Relaxed structures from a DFT study of Ru on Ga's site in GaAs (F-43m)

They can include metastable forms and reference structures, such as a clean host or a free molecule. Learned potentials proposed many of the starting structures, and made any amorphous part.

A periodic cell (As108Ga107Ru, charge +1), relaxed in HSE06:
216
Lattice="0 0 -17.0037 17.0042 0 0 0 -17.0043 0" pbc="T T T"
Ga -0.001 -5.668 -17.002
Ga 2.834 -2.833 -17.002
As 1.417 -15.588 -15.588
As 7.084 -15.583 -15.584
As 12.752 -15.587 -15.587
As 4.251 -12.753 -15.589
As 9.917 -12.752 -15.586
As 15.586 -12.753 -15.588
As 1.416 -9.918 -15.589
As 7.085 -9.919 -15.59
As 12.748 -9.918 -15.584
As 4.25 -7.084 -15.59
As 9.919 -7.085 -15.589
As 15.592 -7.087 -15.582
As 1.418 -4.253 -15.584
As 7.084 -4.25 -15.589
As 12.754 -4.252 -15.588
As 4.253 -1.422 -15.582
As 9.919 -1.416 -15.588
As 15.587 -1.417 -15.587
Ga 5.662 -14.165 -14.165
Ga 11.336 -14.17 -14.17
Ga 17.002 -14.173 -14.173
Ga 2.826 -11.343 -14.178
Ga 8.499 -11.334 -14.172
Ga 14.169 -11.336 -14.171
Ga 0.007 -8.506 -14.163
Ga 5.668 -8.502 -14.179
Ga 11.331 -8.497 -14.165
Ga 2.837 -5.671 -14.169
Ga 8.509 -5.66 -14.178
Ga 14.173 -5.668 -14.171
Ga 0 -2.834 -14.17
Ga 5.671 -2.841 -14.163
Ga 11.339 -2.831 -14.173
Ga 2.834 -0.002 -14.171
Ga 8.502 0.001 -14.171
Ga 14.17 0 -14.171
As 4.251 -15.589 -12.754
As 9.917 -15.584 -12.752
As 15.586 -15.588 -12.753
As 1.415 -12.755 -12.756
As 12.75 -12.752 -12.752
As 4.249 -9.92 -12.765
As 15.585 -9.918 -12.754
As 7.086 -7.083 -12.765
As 12.754 -7.085 -12.754
As 15.59 -4.253 -12.752
As 9.921 -4.249 -12.756
As 1.418 -1.42 -12.752
As 7.084 -1.415 -12.754
As 12.754 -1.416 -12.753
As 7.087 -12.741 -12.742
As 9.907 -9.921 -12.742
As 1.432 -7.085 -12.739
As 4.25 -4.266 -12.739
Ga 11.338 -17.002 -11.336
Ga 2.827 -14.178 -11.344
Ga 8.499 -14.171 -11.333
Ga 14.168 -14.172 -11.336
Ga 5.638 -11.336 -11.338
Ga 11.337 -11.333 -11.333
Ga 16.996 -11.343 -11.344
Ga 2.838 -8.53 -11.332
Ga 8.501 -8.472 -11.337
Ga 14.17 -8.502 -11.337
Ga 0.001 -5.671 -11.333
Ga 5.696 -5.673 -11.332
Ga 11.344 -5.661 -11.344
Ga 2.837 -2.835 -11.333
Ga 8.509 -2.826 -11.344
Ga 14.173 -2.833 -11.337
Ga -0.001 -0.003 -11.337
Ga 5.668 0 -11.337
As 1.416 -15.589 -9.919
As 7.085 -15.589 -9.92
As 12.749 -15.583 -9.917
As 4.249 -12.764 -9.921
As 15.585 -12.753 -9.919
As 9.907 -12.741 -9.921
As 1.405 -9.92 -9.922
As 7.036 -9.87 -9.876
As 12.755 -9.919 -9.919
As 4.311 -7.145 -9.859
As 9.929 -7.083 -9.921
As 15.585 -7.084 -9.92
As 1.431 -4.266 -9.92
As 12.754 -4.25 -9.919
As 7.086 -4.24 -9.922
As 4.25 -1.415 -9.92
As 9.919 -1.415 -9.919
As 15.592 -1.422 -9.917
Ga 0.005 -14.165 -8.508
Ga 5.669 -14.178 -8.502
Ga 11.331 -14.165 -8.498
Ga 2.833 -11.336 -8.532
Ga 8.5 -11.334 -8.478
Ga 14.17 -11.337 -8.502
Ru 5.678 -8.511 -8.492
Ga 11.344 -8.503 -8.502
Ga 16.995 -8.502 -8.502
Ga 2.839 -5.673 -8.474
Ga 8.502 -5.667 -8.532
Ga 14.17 -5.668 -8.502
Ga 0.007 -2.841 -8.499
Ga 5.668 -2.825 -8.502
Ga 11.331 -2.839 -8.508
Ga 2.833 0 -8.502
Ga 8.503 0 -8.502
Ga 14.171 -0.001 -8.504
As 4.251 -15.589 -7.085
As 9.919 -15.588 -7.086
As 15.591 -15.583 -7.086
As 7.086 -12.762 -7.084
As 12.754 -12.753 -7.086
As 1.428 -12.741 -7.084
As 4.294 -9.87 -7.134
As 9.927 -9.92 -7.084
As 15.584 -9.919 -7.086
As 1.405 -7.083 -7.084
As 7.036 -7.128 -7.134
As 12.755 -7.085 -7.085
As 9.907 -4.262 -7.084
As 15.585 -4.25 -7.086
As 4.249 -4.24 -7.084
As 1.416 -1.415 -7.086
As 7.085 -1.414 -7.086
As 12.749 -1.421 -7.086
Ga 2.837 -14.171 -5.671
Ga 8.509 -14.176 -5.662
Ga 14.171 -14.171 -5.668
Ga 5.693 -11.334 -5.67
Ga 11.342 -11.343 -5.662
Ga 17.002 -11.334 -5.671
Ga 2.833 -8.472 -5.669
Ga 8.5 -8.527 -5.67
Ga 14.17 -8.502 -5.667
Ga 5.638 -5.667 -5.669
Ga 11.337 -5.671 -5.671
Ga 16.996 -5.66 -5.661
Ga 2.826 -2.826 -5.661
Ga 8.5 -2.832 -5.671
Ga 14.169 -2.833 -5.668
Ga -0.001 0.001 -5.668
Ga 5.668 0 -5.667
Ga 11.337 -0.001 -5.668
As 1.418 -15.584 -4.253
As 7.085 -15.588 -4.252
As 12.753 -15.588 -4.252
As 15.588 -12.752 -4.253
As 4.249 -12.741 -4.263
As 1.428 -9.921 -4.263
As 12.753 -9.919 -4.252
As 9.907 -7.083 -4.263
As 15.585 -7.085 -4.251
As 7.087 -4.262 -4.263
As 12.75 -4.252 -4.253
As 4.251 -1.415 -4.251
As 9.918 -1.418 -4.253
As 15.586 -1.416 -4.252
As 9.921 -12.755 -4.25
As 7.086 -9.92 -4.243
As 4.249 -7.083 -4.241
As 1.415 -4.249 -4.25
Ga 2.834 -17.002 -2.833
Ga 0 -14.17 -2.835
Ga 5.672 -14.165 -2.84
Ga 11.338 -14.173 -2.832
Ga 2.837 -11.334 -2.834
Ga 8.509 -11.343 -2.828
Ga 14.171 -11.336 -2.834
Ga 0.005 -8.497 -2.84
Ga 5.669 -8.503 -2.826
Ga 11.331 -8.506 -2.84
Ga 2.827 -5.661 -2.827
Ga 8.499 -5.671 -2.834
Ga 14.168 -5.668 -2.833
Ga 5.662 -2.839 -2.84
Ga 11.336 -2.834 -2.835
Ga 17.002 -2.831 -2.831
Ga 8.502 -0.001 -2.834
Ga 14.17 0 -2.834
As 4.253 -15.583 -1.422
As 9.919 -15.588 -1.417
As 15.587 -15.587 -1.418
As 1.418 -12.752 -1.42
As 7.085 -12.753 -1.417
As 12.753 -12.753 -1.417
As 4.251 -9.919 -1.416
As 9.919 -9.919 -1.417
As 15.591 -9.918 -1.422
As 1.416 -7.085 -1.416
As 7.085 -7.085 -1.416
As 12.749 -7.087 -1.422
As 4.251 -4.25 -1.416
As 9.917 -4.252 -1.42
As 15.586 -4.252 -1.417
As 1.417 -1.416 -1.417
As 7.084 -1.421 -1.422
As 12.752 -1.417 -1.418
Ga 2.834 -14.172 -0.002
Ga 8.502 -14.171 0
Ga 14.17 -14.171 0
Ga -0.001 -11.336 -0.002
Ga 5.668 -11.337 -0.001
Ga 11.337 -11.336 0
Ga 2.833 -8.502 0
Ga 8.503 -8.502 -0.001
Ga 14.171 -8.5 0
Ga 5.668 -5.668 0
Ga 11.338 -5.668 -0.002
Ga 8.502 -2.833 -0.002
Ga 14.17 -2.833 0
Ga -0.001 0 0
Ga 5.666 -0.001 0
Ga 11.337 0 -0.001

A periodic cell (As108Ga107Ru, net moment 1 μB), relaxed in HSE06:
216
Lattice="0 0 -17.0037 17.0042 0 0 0 -17.0043 0" pbc="T T T"
Ga 2.835 -8.504 -17.002
Ga 0.006 -5.669 -16.998
Ga 5.67 -5.669 -16.999
Ga 2.843 -2.844 -16.983
Ga 8.505 -2.834 -17.002
Ga 5.668 -0.005 -16.998
As 1.377 -15.699 -15.626
As 7.087 -15.589 -15.586
As 12.762 -15.584 -15.596
As 4.229 -12.777 -15.591
As 9.921 -12.754 -15.588
As 15.584 -12.759 -15.596
As 1.416 -9.922 -15.588
As 7.081 -9.928 -15.589
As 12.754 -9.921 -15.588
As 4.256 -7.091 -15.585
As 9.927 -7.08 -15.589
As 15.589 -7.087 -15.586
As 1.428 -4.265 -15.575
As 7.091 -4.254 -15.585
As 12.777 -4.229 -15.59
As 4.264 -1.428 -15.576
As 9.923 -1.415 -15.588
As 15.702 -1.384 -15.62
Ga 14.207 -16.997 -14.2
Ga 5.665 -14.176 -14.171
Ga 11.342 -14.173 -14.174
Ga 16.996 -14.204 -14.2
Ga 2.831 -11.344 -14.173
Ga 8.503 -11.34 -14.171
Ga 14.173 -11.34 -14.173
Ga 0.002 -8.505 -14.169
Ga 5.671 -8.509 -14.168
Ga 11.339 -8.502 -14.171
Ga 2.843 -5.68 -14.161
Ga 8.509 -5.67 -14.169
Ga 14.176 -5.666 -14.171
Ga 0.021 -2.847 -14.157
Ga 5.679 -2.842 -14.162
Ga 11.344 -2.83 -14.173
Ga 2.841 -0.02 -14.162
Ga 8.505 -0.002 -14.17
As 4.252 -15.591 -12.752
As 9.923 -15.588 -12.756
As 1.413 -12.777 -12.775
As 7.083 -12.756 -12.756
As 12.755 -12.754 -12.755
As 4.249 -9.926 -12.755
As 9.919 -9.919 -12.756
As 15.588 -9.922 -12.756
As 7.088 -7.087 -12.753
As 12.756 -7.083 -12.756
As 9.926 -4.249 -12.755
As 12.777 -1.413 -12.775
As 15.59 -15.589 -12.749
As 1.419 -7.091 -12.749
As 4.256 -4.256 -12.748
As 15.591 -4.255 -12.749
As 1.428 -1.428 -12.739
As 7.091 -1.419 -12.749
Ga 2.833 -14.176 -11.339
Ga 8.502 -14.173 -11.339
Ga 14.17 -14.17 -11.336
Ga -0.001 -11.35 -11.348
Ga 5.668 -11.34 -11.336
Ga 11.336 -11.336 -11.339
Ga 2.836 -8.509 -11.333
Ga 8.504 -8.503 -11.336
Ga 14.173 -8.501 -11.338
Ga 0.005 -5.671 -11.333
Ga 5.672 -5.672 -11.332
Ga 11.34 -5.667 -11.336
Ga 2.843 -2.842 -11.324
Ga 8.509 -2.835 -11.334
Ga 14.176 -2.833 -11.338
Ga 0.006 -0.005 -11.335
Ga 5.669 -0.005 -11.335
Ga 11.35 0.002 -11.348
As 1.418 -15.589 -9.917
As 7.083 -15.588 -9.921
As 12.755 -15.588 -9.92
As 4.248 -12.756 -9.922
As 9.917 -12.752 -9.923
As 15.588 -12.755 -9.92
As 1.415 -9.927 -9.923
As 7.084 -9.919 -9.92
As 12.752 -9.917 -9.923
As 4.251 -7.087 -9.916
As 9.92 -7.083 -9.92
As 15.588 -7.084 -9.92
As 1.419 -4.255 -9.912
As 7.088 -4.25 -9.916
As 12.756 -4.247 -9.921
As 4.255 -1.419 -9.913
As 9.928 -1.414 -9.923
As 15.589 -1.417 -9.917
Ga 0.001 -14.171 -8.501
Ga 5.666 -14.173 -8.503
Ga 11.333 -14.17 -8.507
Ga 2.833 -11.34 -8.502
Ga 8.501 -11.336 -8.503
Ga 14.17 -11.333 -8.507
Ga 0 -8.499 -8.504
Ga 5.668 -8.503 -8.5
Ga 11.336 -8.5 -8.503
Ga 2.836 -5.67 -8.495
Ga 8.504 -5.668 -8.5
Ga 14.173 -5.665 -8.502
Ga 0.002 -2.834 -8.499
Ga 5.671 -2.835 -8.495
Ga 11.34 -2.832 -8.501
Ga 2.835 -0.002 -8.499
Ga 8.5 0 -8.504
Ga 14.172 0 -8.501
As 4.248 -15.587 -7.082
As 9.913 -15.585 -7.091
As 15.586 -15.586 -7.084
As 1.416 -12.754 -7.083
As 7.081 -12.752 -7.087
As 12.749 -12.749 -7.093
As 4.248 -9.919 -7.085
As 9.917 -9.916 -7.087
As 15.585 -9.912 -7.092
As 1.415 -7.08 -7.077
As 7.084 -7.083 -7.084
As 12.752 -7.08 -7.087
As 4.249 -4.249 -7.078
As 9.919 -4.247 -7.085
As 15.588 -4.248 -7.081
As 1.416 -1.415 -7.082
As 7.081 -1.414 -7.076
As 12.754 -1.415 -7.083
Ga -0.001 -17.002 -5.664
Ga 5.656 -17.003 -5.654
Ga 11.329 -17.002 -5.675
Ga 2.831 -14.172 -5.663
Ga 8.497 -14.17 -5.671
Ga 14.165 -14.164 -5.675
Ga 5.665 -11.336 -5.668
Ga 11.334 -11.333 -5.67
Ga 17.002 -11.327 -5.677
Ga 2.833 -8.502 -5.664
Ga 8.501 -8.5 -5.668
Ga 14.17 -8.497 -5.671
Ga -0.001 -5.656 -5.654
Ga 5.668 -5.667 -5.664
Ga 11.336 -5.664 -5.668
Ga 2.831 -2.83 -5.66
Ga 8.503 -2.832 -5.664
Ga 14.173 -2.83 -5.662
As 12.738 -15.576 -4.267
As 9.912 -12.749 -4.255
As 15.576 -12.734 -4.269
As 1.416 -9.92 -4.25
As 7.081 -9.916 -4.252
As 12.749 -9.911 -4.256
As 9.917 -7.08 -4.252
As 1.408 -15.583 -4.244
As 7.084 -15.588 -4.249
As 4.249 -12.754 -4.25
As 4.248 -7.082 -4.248
As 15.588 -7.084 -4.249
As 1.414 -4.229 -4.227
As 7.083 -4.247 -4.248
As 12.755 -4.249 -4.25
As 4.229 -1.413 -4.227
As 9.922 -1.415 -4.249
As 15.584 -1.407 -4.244
Ga 16.986 -14.15 -2.853
Ga 2.802 -16.996 -2.798
Ga 14.157 -16.984 -2.848
Ga 5.668 -14.17 -2.834
Ga 11.329 -14.165 -2.839
Ga 2.831 -11.34 -2.832
Ga 8.497 -11.333 -2.834
Ga 14.165 -11.328 -2.84
Ga 0.001 -8.503 -2.833
Ga 5.666 -8.501 -2.832
Ga 11.333 -8.497 -2.834
Ga 2.833 -5.665 -2.828
Ga 8.502 -5.665 -2.831
Ga 14.17 -5.668 -2.834
Ga 5.665 -2.832 -2.828
Ga 11.343 -2.83 -2.831
Ga 16.996 -2.804 -2.799
Ga 8.503 0 -2.832
As 4.254 -15.589 -1.414
As 9.92 -15.586 -1.418
As 15.574 -15.565 -1.435
As 1.408 -12.759 -1.421
As 7.084 -12.755 -1.416
As 12.737 -12.736 -1.428
As 4.249 -9.922 -1.417
As 9.913 -9.913 -1.419
As 15.586 -9.919 -1.418
As 1.418 -7.086 -1.415
As 7.084 -7.083 -1.416
As 12.755 -7.084 -1.416
As 4.253 -4.253 -1.413
As 15.59 -4.255 -1.414
As 9.923 -4.247 -1.416
As 7.087 -1.417 -1.415
As 12.762 -1.407 -1.42
As 1.379 -1.38 -1.304
Ga 11.341 -17.002 -0.001
Ru 16.961 -16.966 -0.04
Ga 2.802 -14.205 -0.009
Ga 8.503 -14.172 0
Ga 14.155 -14.153 -0.02
Ga -0.001 -11.339 -0.002
Ga 5.656 -11.35 -0.001
Ga 11.328 -11.328 -0.002
Ga 8.5 -8.499 0
Ga 14.172 -8.503 0
Ga 11.35 -5.656 -0.001
Ga 14.207 -2.804 -0.007
